Relaxed structures from a DFT study of the aqueous equilibrium [CeF2(H2O)6]²⁺ + F⁻ ⇌ [CeF3(H2O)5]⁺ + H2O

They can include metastable forms and fragments. Learned potentials proposed many of the starting structures.

A dissolved species (1 Ce, 3 F, 10 H and 5 O atoms, charge +1, singlet), relaxed in B3LYP-D4 in a continuum of water:
19
pbc="F F F"
Ce 0.474 0.045 -0.099
F 0.406 -1.168 -1.823
F 0.713 -0.015 1.996
F 2.153 1.248 -0.489
O -0.39 2.261 0.882
O -0.238 1.609 -2.01
O -0.434 -2.227 0.688
O 2.496 -1.484 0.095
O -2.061 -0.053 -0.239
H 2.252 -2.4 0.31
H -0.725 2.195 1.791
H -0.419 -2.944 0.034
H -2.511 0.763 0.035
H -1.151 1.47 -2.309
H -0.172 2.558 -1.818
H -0.024 -2.594 1.488
H -2.43 -0.759 0.317
H -1.084 2.72 0.381
H 3.145 -1.228 0.771

A dissolved species (1 Ce, 3 F, 8 H and 4 O atoms, charge +1, singlet), relaxed in B3LYP-D4 in a continuum of water:
16
pbc="F F F"
Ce 0.46 0.051 0.194
F -0.774 1.624 0.8
F 2.077 0.725 1.358
F 1.569 -1.575 -0.502
O 1.724 1.652 -1.25
O 0.235 -1.023 2.459
O -0.553 0.113 -2.117
O -1.621 -1.421 0.226
H 2.146 2.424 -0.838
H 1.29 1.977 -2.055
H -0.631 -1.336 2.769
H 0.619 -0.528 3.201
H -1.329 0.689 -2.223
H -0.814 -0.749 -2.481
H -2.197 -1.284 -0.543
H -2.201 -1.338 1.001

A dissolved species (1 Ce, 3 F, 12 H and 6 O atoms, charge +1, singlet), relaxed in B3LYP-D4 in a continuum of water:
22
pbc="F F F"
Ce -0.054 0.079 -0.332
F 1.32 -0.579 -1.807
F -1.496 0.187 -1.881
F 0.123 0.889 1.634
O -1.769 2.053 0.083
O 2.413 0.887 0.197
O 0.581 2.267 -1.452
O -1.999 -0.86 1.03
O 1.059 -1.759 1.093
O -0.798 -2.365 -0.977
H -1.912 -0.772 1.993
H -0.853 -2.502 -1.937
H 3.104 0.313 -0.169
H 1.91 -2.067 0.741
H -1.943 2.207 1.025
H 1.449 2.539 -1.107
H 1.256 -1.441 1.989
H -0.05 2.942 -1.15
H -0.177 -3.039 -0.658
H -2.638 1.898 -0.321
H 2.589 0.932 1.15
H -2.116 -1.808 0.857

A dissolved species (1 Ce, 3 F, 6 H and 3 O atoms, charge +1, singlet), relaxed in B3LYP-D4 in a continuum of water:
13
pbc="F F F"
Ce -0.861 0.788 0.112
F -0.422 2.587 1.064
F -2.558 0.333 1.236
F -1.723 1.466 -1.66
O 0.676 -0.362 1.686
O 1.306 0.834 -1.105
O -0.934 -1.554 -0.698
H 1.133 -1.148 1.341
H 1.364 0.186 2.101
H 2.006 0.24 -0.788
H 1.275 0.727 -2.071
H -0.152 -1.859 -1.19
H -1.109 -2.236 -0.027

A dissolved species (1 Ce, 3 F, 4 H and 2 O atoms, charge +1, singlet), relaxed in B3LYP-D4 in a continuum of water:
10
pbc="F F F"
Ce -0.661 -0.097 -0.871
F -2.165 -1.37 -0.242
F -1.204 1.682 -1.773
F 0.004 -1.21 -2.481
O -0.696 1.017 1.319
O 1.588 -0.556 -0.063
H -0.162 1.826 1.409
H -0.512 0.48 2.109
H 1.789 -0.369 0.87
H 2.018 -1.402 -0.276

A dissolved species (1 Ce, 3 F, 10 H and 5 O atoms, charge +1, singlet), relaxed in B3LYP-D4 in a continuum of water:
19
pbc="F F F"
Ce 0.116 -0.473 0.096
F -0.388 -0.28 2.135
F 1.617 -1.935 0.276
F -0.674 -0.956 -1.796
O -1.075 -2.666 0.609
O -0.228 2.019 -0.162
O 1.786 0.33 -1.686
O -2.41 -0.009 0.225
O 2.157 0.757 1.105
H 1.929 1.631 1.462
H -2.702 0.589 0.931
H 1.409 0.756 -2.472
H 0.291 2.425 -0.876
H -2.843 0.309 -0.584
H 2.583 0.285 1.838
H -0.821 -3.413 0.042
H -1.151 2.27 -0.33
H 2.443 0.953 -1.335
H -2.039 -2.59 0.521

A dissolved species (1 Ce, 3 F, 8 H and 4 O atoms, charge +1, singlet), relaxed in B3LYP-D4 in a continuum of water:
16
pbc="F F F"
Ce 0.502 0.356 -0.72
F 2.408 0.811 0.018
F -0.499 1.579 -2.097
F 1.454 -0.516 -2.37
O -1.186 -1.371 -1.447
O -1.202 0.165 1.129
O 0.313 2.632 0.354
O 1.146 -1.766 0.509
H 0.642 2.717 1.264
H 0.399 -2.329 0.773
H -1.235 -0.704 1.563
H -0.839 -2.253 -1.66
H -1.92 -1.521 -0.828
H -1.09 0.814 1.843
H 1.679 -1.647 1.313
H -0.572 3.033 0.357

A dissolved species (1 Ce, 3 F, 6 H and 3 O atoms, charge +1, singlet), relaxed in B3LYP-D4 in a continuum of water:
13
pbc="F F F"
Ce 0.686 -0.774 0.536
F 0.43 -1.011 2.59
F 2.718 -0.327 0.554
F 0.877 -2.76 -0.07
O 0.003 1.568 1.035
O 0.731 0.289 -1.7
O -1.708 -0.948 -0.095
H -0.615 1.714 1.772
H -2.207 -0.113 -0.074
H 1.434 0.937 -1.878
H -0.339 2.089 0.289
H -0.095 0.696 -2.01
H -1.915 -1.361 -0.951

A dissolved species (1 Ce, 3 F, 10 H and 5 O atoms, charge +1, singlet), relaxed in B3LYP-D4 in a continuum of water:
19
pbc="F F F"
Ce 0.115 -0.488 0.164
F -0.497 0.028 2.112
F 1.548 -2.008 0.408
F -0.579 -1.136 -1.72
O -1.144 -2.554 0.937
O -0.184 2.01 -0.147
O 1.775 0.297 -1.631
O -2.421 -0.035 0.086
O 2.164 0.604 1.292
H 3.007 0.479 0.826
H -2.753 0.632 0.707
H 1.387 0.505 -2.496
H 0.107 2.333 -1.016
H -2.782 0.213 -0.781
H 2.073 1.565 1.4
H -0.951 -3.372 0.45
H -1.104 2.308 -0.053
H 2.344 1.051 -1.409
H -2.106 -2.432 0.871

A dissolved species (1 Ce, 3 F, 12 H and 6 O atoms, charge +1, singlet), relaxed in B3LYP-D4 in a continuum of water:
22
pbc="F F F"
Ce -0.032 0.088 -0.288
F 1.343 -0.571 -1.761
F -1.474 0.127 -1.845
F 0.112 0.927 1.664
O -1.777 2.048 0.07
O 2.426 0.905 0.243
O 0.584 2.267 -1.431
O -2.027 -0.854 1.009
O 1.064 -1.705 1.179
O -0.766 -2.388 -0.904
H -1.98 -0.744 1.972
H -1.144 -2.388 -1.798
H 3.122 0.328 -0.109
H 1.533 -2.405 0.695
H -1.983 2.192 1.007
H 1.453 2.551 -1.102
H 1.723 -1.331 1.786
H -0.049 2.943 -1.134
H -0.056 -3.05 -0.931
H -2.63 1.879 -0.361
H 2.611 0.992 1.191
H -2.053 -1.812 0.849

A dissolved species (1 Ce, 3 F, 12 H and 6 O atoms, charge +1, singlet), relaxed in B3LYP-D4 in a continuum of water:
22
pbc="F F F"
Ce -0.054 0.083 -0.343
F 1.319 -0.583 -1.816
F -1.488 0.187 -1.9
F 0.119 0.922 1.611
O -1.788 2.048 0.055
O 2.412 0.868 0.195
O 0.586 2.271 -1.455
O -1.971 -0.86 1.049
O 1.071 -1.78 1.057
O -0.795 -2.363 -0.972
H -1.884 -0.759 2.01
H -0.805 -2.527 -1.929
H 3.103 0.306 -0.189
H 2.011 -1.887 0.836
H -1.988 2.181 0.994
H 1.451 2.545 -1.106
H 1.058 -1.579 2.006
H -0.047 2.947 -1.158
H -0.154 -2.996 -0.609
H -2.643 1.89 -0.375
H 2.592 0.893 1.148
H -2.105 -1.809 0.889

A dissolved species with 12 outer waters (1 Ce, 3 F, 34 H and 17 O atoms, charge +1, singlet), relaxed in B3LYP-D4 in a continuum of water:
55
pbc="F F F"
Ce 3.133 0.471 -0.703
F 3.991 0.706 -2.613
F 4.032 -1.233 0.147
F 4.878 1.441 -0.004
O 2.324 2.432 0.612
O 1.197 1.469 -1.95
O 1.359 -0.379 0.867
O 2.104 -1.402 -1.999
O -0.904 0.47 -0.499
H 1.756 -1.079 -2.867
H 2.297 2.197 1.565
H 0.496 -0.223 0.415
H -1.46 0.649 0.309
H 0.386 1.229 -1.44
H 1.204 2.462 -2.024
H 1.41 -1.349 1.083
H -1.492 0.019 -1.123
H 1.411 2.766 0.421
H 1.352 -1.898 -1.59
O -1.78 -4.539 -1.988
H -2.189 -5.172 -1.378
H -2.515 -4.196 -2.52
O 1.188 4.167 -2
H 0.646 4.244 -1.19
H 0.653 4.566 -2.704
O -2.299 0.802 1.772
H -1.989 -0.041 2.188
H -1.854 1.532 2.261
O -3.118 -2.739 0.61
H -3.557 -1.899 0.333
H -2.714 -3.102 -0.193
O 1.118 -0.118 -4.211
H 1.026 0.6 -3.545
H 0.211 -0.358 -4.454
O -0.053 -2.72 -0.906
H -0.637 -2.023 -0.565
H -0.658 -3.38 -1.324
O -4.312 -0.276 0.17
H -4.257 0.096 -0.723
H -3.695 0.264 0.709
O 1.555 1.315 3.036
H 1.998 0.951 3.817
H 1.443 0.566 2.404
O -1.495 -1.692 2.571
H -0.564 -1.757 2.309
H -1.996 -2.149 1.852
O 1.49 -3.042 1.295
H 0.881 -3.165 0.529
H 1.037 -3.435 2.056
O -0.227 3.442 0.309
H -0.465 3.372 1.264
H -0.748 2.746 -0.122
O -0.746 2.783 2.918
H 0.086 2.286 3.118
H -0.938 3.327 3.696

A dissolved species with 12 outer waters (1 Ce, 3 F, 34 H and 17 O atoms, charge +1, singlet), relaxed in B3LYP-D4 in a continuum of water:
55
pbc="F F F"
Ce 1.432 -0.039 -0.145
F 1.754 -0.772 -2.144
F 1.27 -0.641 1.916
F 3.416 0.655 -0.125
O 1.31 2.019 1.269
O 1.311 1.887 -1.8
O -0.166 -2.09 -0.183
O 2.773 -2.168 0.166
O -0.979 0.71 -0.364
H 2.766 -2.761 -0.629
H 0.591 2.025 1.946
H -0.162 -2.472 -1.099
H -1.235 1.616 -0.051
H 0.608 1.672 -2.446
H 1.045 2.748 -1.389
H 0.2 -2.791 0.416
H -1.638 0.098 0.046
H 1.177 2.846 0.746
H 2.315 -2.705 0.849
O -0.836 2.086 3.013
H -1.044 1.135 3.192
H -0.766 2.517 3.878
O 2.602 -3.958 -1.918
H 1.702 -3.85 -2.282
H 2.628 -4.863 -1.573
O -1.106 -0.652 3.171
H -1.741 -0.855 2.449
H -0.232 -0.665 2.721
O -1.077 0.89 -3.106
H -1.184 0.798 -2.129
H -1.673 1.611 -3.361
O -0.371 -3.255 3.929
H -0.745 -2.358 3.767
H -1.141 -3.83 4.059
O -1.762 3.105 0.66
H -1.58 2.846 1.595
H -2.709 3.306 0.61
O 0.124 -2.806 -2.785
H 0.729 -2.034 -2.783
H -0.664 -2.493 -3.292
O 0.982 -3.771 1.612
H 1.001 -4.727 1.457
H 0.502 -3.64 2.471
O 0.594 4.059 -0.381
H -0.339 3.988 -0.086
H 0.835 5.015 -0.425
O -1.942 -1.553 -4.098
H -2.824 -1.724 -3.734
H -1.698 -0.655 -3.768
O -2.494 -1.213 0.829
H -3.345 -1.566 0.531
H -1.788 -1.774 0.424
O 1.398 6.678 -0.538
H 1.137 7.222 0.222
H 1.039 7.148 -1.308

A dissolved species with 12 outer waters (1 Ce, 3 F, 36 H and 18 O atoms, charge +1, singlet), relaxed in B3LYP-D4 in a continuum of water:
58
pbc="F F F"
Ce 0.518 1.321 -1.001
F 2.003 1.462 -2.495
F -0.699 2.329 -2.399
F 0.536 1.456 1.25
O -1.354 2.955 0.202
O 2.991 1.417 -0.012
O 1.44 3.658 -0.813
O -1.63 0.06 -0.539
O 1.311 -0.965 -0.143
O 0.158 -0.436 -2.784
H -1.682 -0.13 0.432
H -0.442 -1.19 -2.579
H 3.498 0.724 -0.485
H 0.779 -1.789 -0.246
H -1.202 2.697 1.125
H 2.242 3.657 -0.267
H 1.632 -0.999 0.794
H 0.866 4.402 -0.494
H 0.988 -0.821 -3.161
H -2.282 2.668 0
H 3.014 1.15 0.92
H -1.731 -0.813 -1.002
O 2.173 -1.279 2.428
H 2.249 -0.403 2.887
H 3.03 -1.719 2.53
O -0.06 -3.372 0.056
H 0.501 -4.157 -0.031
H -0.186 -3.229 1.026
O -3.788 1.828 -0.32
H -3.203 1.096 -0.611
H -3.997 1.582 0.612
O 2.032 1.227 3.439
H 1.484 1.466 2.657
H 2.82 1.789 3.381
O -1.501 -0.141 2.163
H -0.724 0.447 2.061
H -1.133 -1.018 2.425
O -3.76 -3.529 -3.037
H -4.491 -3.714 -2.425
H -3.542 -4.392 -3.423
O 2.501 -1.443 -3.793
H 3.076 -1.354 -2.996
H 2.463 -2.394 -3.972
O -0.227 -2.538 2.651
H -0.359 -3.082 3.443
H 0.687 -2.164 2.719
O -1.62 -2.267 -1.863
H -2.382 -2.757 -2.253
H -1.174 -2.851 -1.209
O -0.421 5.479 -0.096
H -0.322 5.915 0.765
H -0.947 4.662 0.084
O 3.76 -0.974 -1.372
H 2.897 -1.141 -0.921
H 4.383 -1.61 -0.989
O -4.025 0.968 2.326
H -3.124 0.572 2.37
H -4.02 1.681 2.983

A dissolved species with 12 outer waters (1 Ce, 3 F, 36 H and 18 O atoms, charge +1, singlet), relaxed in B3LYP-D4 in a continuum of water:
58
pbc="F F F"
Ce 0.179 0.912 -0.823
F 1.58 0.899 -2.463
F -1.168 1.486 -2.399
F 0.477 1.45 1.244
O -1.57 2.644 0.03
O 2.896 0.959 -0.051
O 0.899 3.28 -1.148
O -1.813 -0.26 0.227
O 0.955 -1.311 0.124
O -0.339 -1.179 -2.235
H -1.746 -0.296 1.218
H -1.241 -1.346 -2.603
H 3.271 0.11 -0.378
H 1.867 -1.528 -0.181
H -1.648 2.593 1.016
H 1.88 3.446 -1.094
H 0.972 -1.371 1.114
H 0.471 3.881 -0.518
H -0.167 -1.911 -1.622
H -2.465 2.413 -0.285
H 2.977 0.917 0.923
H -2.036 -1.187 -0.055
O -2.695 -2.698 -0.533
H -2.031 -3.404 -0.533
H -2.842 -2.486 -1.484
O 2.544 0.889 2.768
H 2.866 1.508 3.44
H 1.721 1.283 2.4
O -4.042 1.234 -0.403
H -4.758 1.191 0.247
H -3.351 0.6 -0.094
O 1.753 -3.704 4.096
H 1.049 -4.372 4.092
H 2.498 -4.137 3.648
O -2.878 -1.712 -3.094
H -3.287 -0.806 -3.167
H -3.042 -2.161 -3.936
O -1.926 2.413 2.75
H -2.85 2.569 2.997
H -1.784 1.448 2.889
O 2.929 -1.163 -3.542
H 2.377 -0.401 -3.252
H 2.297 -1.805 -3.901
O -3.705 0.847 -3.109
H -4.061 0.966 -2.2
H -2.783 1.167 -3.008
O -1.518 -0.34 2.914
H -2.127 -0.898 3.42
H -0.622 -0.757 2.999
O 0.978 -1.385 2.836
H 1.269 -2.213 3.288
H 1.648 -0.694 3.036
O 3.478 -1.587 -0.923
H 4.217 -2.176 -0.71
H 3.385 -1.579 -1.91
O 3.577 3.371 -1.048
H 3.975 3.927 -0.361
H 3.511 2.466 -0.65
